Relaxed surfaces of Ge5Ni13Cu2 (P4/m)

Miller indices refer to the conventional cell with roughly a = 7.9 Å, c = 3.5 Å. A slab's termination, or an adsorbate's site, needn't be the most stable one. Unless it was free, the lattice is the bulk crystal's, which may come from another functional.

A (311) slab (10 Cu, 25 Ge and 65 Ni atoms), relaxed in RPBE:
100
Lattice="8.8642 0 0 4.3564 12.8378 0 0 0 22.6419" pbc="T T F"
Ge 5.811 0.051 6.98
Ge 1.408 2.522 7.047
Cu 10.318 5.17 7.024
Ge 10.323 7.817 6.991
Ge 5.879 5.166 7.08
Ge 5.891 10.252 7.074
Cu 12.467 11.552 7.052
Ni 3.63 1.328 7.155
Ni 8.063 1.255 7.226
Ni 5.851 2.589 7.19
Ni 8.097 3.847 7.216
Ni 3.661 3.888 7.166
Ni 8.115 6.437 7.227
Ni 3.655 6.479 7.189
Ni 5.874 7.716 7.227
Ni 3.667 9.009 7.206
Ni 8.085 9.028 7.187
Ni 10.257 10.334 7.153
Ni 8.03 11.587 7.17
Ni 5.796 12.83 7.208
Ni 4.415 0.078 9.201
Ni 2.173 1.342 9.223
Ge 4.324 2.628 9.166
Ni 2.112 3.908 9.177
Ge 8.762 5.13 9.24
Ni 4.343 5.181 9.227
Ni 10.969 6.475 9.174
Cu 8.8 7.768 9.234
Ni 11.007 9.064 9.208
Ni 4.371 10.337 9.239
Ge 8.825 10.385 9.172
Ni 6.577 11.598 9.245
Ni 11.026 11.635 9.207
Ge 0.029 0.026 9.268
Cu 6.602 1.324 9.252
Ni 8.812 2.587 9.254
Ni 6.571 3.883 9.25
Ni 6.576 6.444 9.265
Ge 4.359 7.751 9.25
Ni 6.582 9.033 9.261
Ge 2.814 5.221 11.248
Ge 2.964 0.126 11.276
Ni 7.381 0.074 11.347
Ni 0.726 1.353 11.341
Ni 5.147 1.382 11.312
Ni 2.907 2.671 11.289
Cu 5.108 3.921 11.321
Ni 9.54 3.921 11.321
Ni 5.069 6.46 11.33
Ni 9.489 6.488 11.301
Ni 2.834 7.768 11.295
Ni 5.064 9.036 11.349
Ni 9.49 9.073 11.293
Cu 7.286 10.34 11.321
Ge 11.718 10.34 11.321
Ni 5.082 11.606 11.349
Ni 9.507 11.643 11.293
Ge 7.402 2.62 11.394
Ni 7.309 5.17 11.353
Ge 7.252 7.715 11.366
Cu 1.416 0.073 13.408
Ge 5.856 0.091 13.392
Ni 3.639 1.398 13.377
Ge 1.453 2.712 13.402
Ni 5.873 2.66 13.415
Ni 3.644 3.959 13.391
Ni 10.268 5.255 13.388
Cu 3.613 6.517 13.389
Ni 8.043 6.5 13.419
Ni 5.8 7.764 13.441
Ge 10.187 7.815 13.374
Ni 3.546 9.045 13.435
Ni 7.995 9.081 13.396
Ni 10.2 10.343 13.403
Ni 7.99 11.647 13.381
Ni 12.429 11.616 13.434
Ni 8.111 1.366 13.468
Ni 8.103 3.934 13.465
Ge 5.892 5.214 13.476
Ge 5.747 10.294 13.47
Ni 4.341 0.126 15.415
Ni 2.1 1.404 15.415
Ni 2.119 3.995 15.426
Ni 11.017 6.586 15.416
Ni 8.776 7.849 15.434
Ni 10.905 11.671 15.436
Ni 6.561 1.362 15.453
Ni 6.555 3.953 15.476
Ni 4.364 5.253 15.452
Ni 6.586 6.513 15.487
Ni 6.542 9.092 15.472
Ni 4.315 10.346 15.488
Ni 6.486 11.652 15.455
Ge 4.336 2.676 15.562
Cu 8.761 2.672 15.618
Ge 8.808 5.32 15.595
Cu 10.969 9.127 15.59
Ge 8.681 10.427 15.568
Ge 8.757 0.024 15.651
Ge 4.404 7.79 15.662

A (311) slab with H added as an adsorbate (10 Cu, 25 Ge, 1 H and 65 Ni atoms), relaxed in RPBE with the first 60 atoms held:
101
Lattice="8.8642 0 0 4.3564 12.8378 0 0 0 22.6419" pbc="T T F"
Ge 5.811 0.051 5.73
Ge 10.323 7.817 5.741
Ge 1.408 2.522 5.797
Ge 5.879 5.166 5.83
Cu 10.318 5.17 5.774
Ge 5.891 10.252 5.824
Cu 12.467 11.552 5.802
Ni 3.63 1.328 5.905
Ni 5.851 2.589 5.94
Ni 3.661 3.888 5.916
Ni 3.655 6.479 5.939
Ni 8.085 9.028 5.937
Ni 10.257 10.334 5.903
Ni 8.03 11.587 5.92
Ni 8.063 1.255 5.976
Ni 8.097 3.847 5.966
Ni 8.115 6.437 5.977
Ni 5.874 7.716 5.977
Ni 3.667 9.009 5.956
Ni 5.796 12.83 5.958
Ge 4.324 2.628 7.916
Ni 2.112 3.908 7.927
Ni 10.969 6.475 7.924
Ge 8.825 10.385 7.922
Ge 0.029 0.026 8.018
Ni 4.415 0.078 7.951
Ni 2.173 1.342 7.973
Cu 6.602 1.324 8.002
Ni 8.812 2.587 8.004
Ni 6.571 3.883 8
Ge 8.762 5.13 7.99
Ni 4.343 5.181 7.977
Ni 6.576 6.444 8.015
Ge 4.359 7.751 8
Cu 8.8 7.768 7.984
Ni 6.582 9.033 8.011
Ni 11.007 9.064 7.958
Ni 4.371 10.337 7.989
Ni 6.577 11.598 7.995
Ni 11.026 11.635 7.957
Ge 2.964 0.126 10.026
Ni 2.907 2.671 10.039
Ge 2.814 5.221 9.998
Ni 2.834 7.768 10.045
Ni 9.49 9.073 10.043
Ni 9.507 11.643 10.043
Ni 7.381 0.074 10.097
Ni 0.726 1.353 10.091
Ni 5.147 1.382 10.062
Ge 7.402 2.62 10.144
Cu 5.108 3.921 10.071
Ni 9.54 3.921 10.071
Ni 7.309 5.17 10.103
Ni 5.069 6.46 10.08
Ni 9.489 6.488 10.051
Ge 7.252 7.715 10.116
Ni 5.064 9.036 10.099
Cu 7.286 10.34 10.071
Ge 11.718 10.34 10.071
Ni 5.082 11.606 10.099
Cu 1.424 0.075 12.147
Ge 5.858 0.092 12.141
Ni 3.648 1.393 12.138
Ge 1.453 2.713 12.143
Ni 3.638 3.965 12.133
Ni 10.265 5.258 12.14
Cu 3.611 6.52 12.139
Ge 10.186 7.816 12.118
Ni 7.993 9.075 12.14
Ni 7.997 11.653 12.137
Ni 8.105 1.364 12.227
Ni 5.874 2.655 12.171
Ni 8.102 3.931 12.212
Ge 5.89 5.216 12.22
Ni 8.041 6.498 12.17
Ni 5.799 7.763 12.19
Ni 3.542 9.047 12.183
Ge 5.743 10.292 12.209
Ni 10.201 10.354 12.165
Ni 12.425 11.619 12.191
Ni 4.353 0.115 14.214
Ni 2.107 1.407 14.158
Ni 6.55 1.366 14.247
Ni 2.107 3.999 14.172
Ni 6.559 3.962 14.22
Ni 4.361 5.258 14.198
Ni 6.579 6.512 14.237
Ni 11.012 6.595 14.163
Ni 8.772 7.841 14.184
Ni 6.529 9.089 14.217
Ni 4.314 10.342 14.235
Ni 6.488 11.645 14.194
Ni 10.912 11.689 14.232
Ge 4.323 2.707 14.281
Ge 8.803 5.318 14.344
Cu 10.964 9.135 14.336
Ge 8.664 10.392 14.278
Ge 8.797 0.023 14.364
Cu 8.759 2.669 14.363
Ge 4.397 7.788 14.411
H 5.807 0.104 15.153

A (311) slab with H added as an adsorbate (10 Cu, 25 Ge, 1 H and 65 Ni atoms), relaxed in RPBE with the first 60 atoms held:
101
Lattice="8.8642 0 0 4.3564 12.8378 0 0 0 22.6419" pbc="T T F"
Ge 5.811 0.051 5.73
Ge 10.323 7.817 5.741
Ge 1.408 2.522 5.797
Ge 5.879 5.166 5.83
Cu 10.318 5.17 5.774
Ge 5.891 10.252 5.824
Cu 12.467 11.552 5.802
Ni 3.63 1.328 5.905
Ni 5.851 2.589 5.94
Ni 3.661 3.888 5.916
Ni 3.655 6.479 5.939
Ni 8.085 9.028 5.937
Ni 10.257 10.334 5.903
Ni 8.03 11.587 5.92
Ni 8.063 1.255 5.976
Ni 8.097 3.847 5.966
Ni 8.115 6.437 5.977
Ni 5.874 7.716 5.977
Ni 3.667 9.009 5.956
Ni 5.796 12.83 5.958
Ge 4.324 2.628 7.916
Ni 2.112 3.908 7.927
Ni 10.969 6.475 7.924
Ge 8.825 10.385 7.922
Ge 0.029 0.026 8.018
Ni 4.415 0.078 7.951
Ni 2.173 1.342 7.973
Cu 6.602 1.324 8.002
Ni 8.812 2.587 8.004
Ni 6.571 3.883 8
Ge 8.762 5.13 7.99
Ni 4.343 5.181 7.977
Ni 6.576 6.444 8.015
Ge 4.359 7.751 8
Cu 8.8 7.768 7.984
Ni 6.582 9.033 8.011
Ni 11.007 9.064 7.958
Ni 4.371 10.337 7.989
Ni 6.577 11.598 7.995
Ni 11.026 11.635 7.957
Ge 2.964 0.126 10.026
Ni 2.907 2.671 10.039
Ge 2.814 5.221 9.998
Ni 2.834 7.768 10.045
Ni 9.49 9.073 10.043
Ni 9.507 11.643 10.043
Ni 7.381 0.074 10.097
Ni 0.726 1.353 10.091
Ni 5.147 1.382 10.062
Ge 7.402 2.62 10.144
Cu 5.108 3.921 10.071
Ni 9.54 3.921 10.071
Ni 7.309 5.17 10.103
Ni 5.069 6.46 10.08
Ni 9.489 6.488 10.051
Ge 7.252 7.715 10.116
Ni 5.064 9.036 10.099
Cu 7.286 10.34 10.071
Ge 11.718 10.34 10.071
Ni 5.082 11.606 10.099
Ge 5.855 0.088 12.133
Ni 3.632 1.401 12.135
Ge 1.46 2.715 12.135
Ni 10.269 5.248 12.148
Cu 3.61 6.515 12.138
Ge 10.185 7.815 12.12
Ni 7.991 9.083 12.146
Ni 7.985 11.65 12.131
Cu 1.418 0.087 12.172
Ni 8.121 1.371 12.226
Ni 5.884 2.659 12.155
Ni 8.114 3.932 12.223
Ni 3.639 3.955 12.151
Ge 5.893 5.216 12.217
Ni 8.039 6.507 12.162
Ni 5.796 7.764 12.191
Ni 3.542 9.042 12.183
Ge 5.744 10.295 12.214
Ni 10.196 10.34 12.152
Ni 12.425 11.61 12.179
Ni 4.338 0.125 14.16
Ni 2.094 1.424 14.215
Ni 6.568 1.352 14.196
Ni 2.102 3.969 14.221
Ni 6.564 3.961 14.218
Ni 4.363 5.252 14.194
Ni 6.574 6.519 14.236
Ni 11.013 6.578 14.164
Ni 8.771 7.862 14.183
Ni 6.534 9.099 14.22
Ni 4.31 10.33 14.236
Ni 6.48 11.656 14.202
Ni 10.885 11.66 14.182
Ge 4.383 2.675 14.272
Ge 8.792 5.358 14.315
Cu 10.964 9.117 14.341
Ge 8.672 10.428 14.317
Cu 8.745 2.668 14.401
Ge 4.4 7.786 14.413
Ge 13.087 12.817 14.373
H 1.504 2.692 15.182

A (311) slab with Cl added as an adsorbate (1 Cl, 10 Cu, 25 Ge and 65 Ni atoms), relaxed in RPBE with the first 60 atoms held:
101
Lattice="8.8642 0 0 4.3564 12.8378 0 0 0 22.6419" pbc="T T F"
Ge 5.811 0.051 5.73
Ge 10.323 7.817 5.741
Ge 1.408 2.522 5.797
Ge 5.879 5.166 5.83
Cu 10.318 5.17 5.774
Ge 5.891 10.252 5.824
Cu 12.467 11.552 5.802
Ni 3.63 1.328 5.905
Ni 5.851 2.589 5.94
Ni 3.661 3.888 5.916
Ni 3.655 6.479 5.939
Ni 8.085 9.028 5.937
Ni 10.257 10.334 5.903
Ni 8.03 11.587 5.92
Ni 8.063 1.255 5.976
Ni 8.097 3.847 5.966
Ni 8.115 6.437 5.977
Ni 5.874 7.716 5.977
Ni 3.667 9.009 5.956
Ni 5.796 12.83 5.958
Ge 4.324 2.628 7.916
Ni 2.112 3.908 7.927
Ni 10.969 6.475 7.924
Ge 8.825 10.385 7.922
Ge 0.029 0.026 8.018
Ni 4.415 0.078 7.951
Ni 2.173 1.342 7.973
Cu 6.602 1.324 8.002
Ni 8.812 2.587 8.004
Ni 6.571 3.883 8
Ge 8.762 5.13 7.99
Ni 4.343 5.181 7.977
Ni 6.576 6.444 8.015
Ge 4.359 7.751 8
Cu 8.8 7.768 7.984
Ni 6.582 9.033 8.011
Ni 11.007 9.064 7.958
Ni 4.371 10.337 7.989
Ni 6.577 11.598 7.995
Ni 11.026 11.635 7.957
Ge 2.964 0.126 10.026
Ni 2.907 2.671 10.039
Ge 2.814 5.221 9.998
Ni 2.834 7.768 10.045
Ni 9.49 9.073 10.043
Ni 9.507 11.643 10.043
Ni 7.381 0.074 10.097
Ni 0.726 1.353 10.091
Ni 5.147 1.382 10.062
Ge 7.402 2.62 10.144
Cu 5.108 3.921 10.071
Ni 9.54 3.921 10.071
Ni 7.309 5.17 10.103
Ni 5.069 6.46 10.08
Ni 9.489 6.488 10.051
Ge 7.252 7.715 10.116
Ni 5.064 9.036 10.099
Cu 7.286 10.34 10.071
Ge 11.718 10.34 10.071
Ni 5.082 11.606 10.099
Cu 1.434 0.077 12.137
Ni 3.661 1.389 12.144
Ge 1.453 2.715 12.143
Ni 3.632 3.976 12.117
Ni 10.261 5.262 12.137
Cu 3.607 6.525 12.135
Ge 10.185 7.818 12.118
Ni 7.991 9.067 12.128
Ni 8.008 11.659 12.139
Ge 5.864 0.096 12.173
Ni 8.096 1.36 12.237
Ni 5.876 2.652 12.18
Ni 8.103 3.929 12.21
Ge 5.888 5.215 12.218
Ni 8.036 6.495 12.167
Ni 5.796 7.761 12.187
Ni 3.538 9.049 12.181
Ge 5.744 10.289 12.207
Ni 10.204 10.367 12.177
Ni 12.421 11.622 12.198
Ni 4.333 0.097 14.229
Ni 2.118 1.417 14.153
Ge 4.305 2.753 14.243
Ni 2.099 4.012 14.169
Ni 6.565 3.98 14.222
Ni 4.356 5.274 14.192
Ni 6.574 6.515 14.237
Ni 11.01 6.595 14.163
Ni 8.769 7.823 14.181
Ni 6.524 9.071 14.213
Ni 4.326 10.329 14.235
Ge 8.652 10.344 14.238
Ni 6.498 11.627 14.186
Ge 8.859 0.023 14.324
Ni 6.553 1.408 14.276
Ge 8.796 5.316 14.346
Cu 10.963 9.13 14.343
Ni 10.965 11.678 14.262
Cu 8.767 2.672 14.367
Ge 4.389 7.788 14.411
Cl 5.814 0.103 16.077

A (311) slab with Cl added as an adsorbate (1 Cl, 10 Cu, 25 Ge and 65 Ni atoms), relaxed in RPBE with the first 60 atoms held:
101
Lattice="8.8642 0 0 4.3564 12.8378 0 0 0 22.6419" pbc="T T F"
Ge 5.811 0.051 5.73
Ge 10.323 7.817 5.741
Ge 1.408 2.522 5.797
Ge 5.879 5.166 5.83
Cu 10.318 5.17 5.774
Ge 5.891 10.252 5.824
Cu 12.467 11.552 5.802
Ni 3.63 1.328 5.905
Ni 5.851 2.589 5.94
Ni 3.661 3.888 5.916
Ni 3.655 6.479 5.939
Ni 8.085 9.028 5.937
Ni 10.257 10.334 5.903
Ni 8.03 11.587 5.92
Ni 8.063 1.255 5.976
Ni 8.097 3.847 5.966
Ni 8.115 6.437 5.977
Ni 5.874 7.716 5.977
Ni 3.667 9.009 5.956
Ni 5.796 12.83 5.958
Ge 4.324 2.628 7.916
Ni 2.112 3.908 7.927
Ni 10.969 6.475 7.924
Ge 8.825 10.385 7.922
Ge 0.029 0.026 8.018
Ni 4.415 0.078 7.951
Ni 2.173 1.342 7.973
Cu 6.602 1.324 8.002
Ni 8.812 2.587 8.004
Ni 6.571 3.883 8
Ge 8.762 5.13 7.99
Ni 4.343 5.181 7.977
Ni 6.576 6.444 8.015
Ge 4.359 7.751 8
Cu 8.8 7.768 7.984
Ni 6.582 9.033 8.011
Ni 11.007 9.064 7.958
Ni 4.371 10.337 7.989
Ni 6.577 11.598 7.995
Ni 11.026 11.635 7.957
Ge 2.964 0.126 10.026
Ni 2.907 2.671 10.039
Ge 2.814 5.221 9.998
Ni 2.834 7.768 10.045
Ni 9.49 9.073 10.043
Ni 9.507 11.643 10.043
Ni 7.381 0.074 10.097
Ni 0.726 1.353 10.091
Ni 5.147 1.382 10.062
Ge 7.402 2.62 10.144
Cu 5.108 3.921 10.071
Ni 9.54 3.921 10.071
Ni 7.309 5.17 10.103
Ni 5.069 6.46 10.08
Ni 9.489 6.488 10.051
Ge 7.252 7.715 10.116
Ni 5.064 9.036 10.099
Cu 7.286 10.34 10.071
Ge 11.718 10.34 10.071
Ni 5.082 11.606 10.099
Ge 5.851 0.082 12.128
Ni 3.631 1.398 12.14
Ni 5.896 2.664 12.141
Cu 3.61 6.512 12.134
Ge 10.184 7.815 12.118
Ni 7.986 9.083 12.14
Ni 10.191 10.338 12.148
Ni 7.975 11.644 12.128
Cu 1.421 0.099 12.185
Ni 8.126 1.368 12.228
Ge 1.463 2.718 12.161
Ni 8.125 3.933 12.23
Ni 3.632 3.95 12.165
Ge 5.89 5.222 12.216
Ni 10.274 5.244 12.154
Ni 8.035 6.513 12.153
Ni 5.793 7.768 12.188
Ni 3.535 9.036 12.18
Ge 5.743 10.298 12.213
Ni 12.423 11.6 12.169
Ni 4.344 0.096 14.155
Ni 6.557 1.327 14.181
Ni 2.162 1.429 14.233
Ge 4.442 2.674 14.233
Ni 6.569 3.982 14.209
Ni 4.367 5.262 14.196
Ni 6.567 6.536 14.234
Ni 11.017 6.605 14.16
Ni 8.764 7.875 14.178
Ni 6.532 9.102 14.219
Ni 4.304 10.306 14.231
Ni 10.876 11.641 14.178
Ni 6.466 11.652 14.207
Ni 2.091 4.028 14.253
Ge 8.78 5.396 14.29
Cu 10.955 9.12 14.341
Ge 8.662 10.422 14.318
Ge 13.064 12.769 14.344
Cu 8.698 2.639 14.388
Ge 4.397 7.785 14.415
Cl 1.524 2.692 16.108
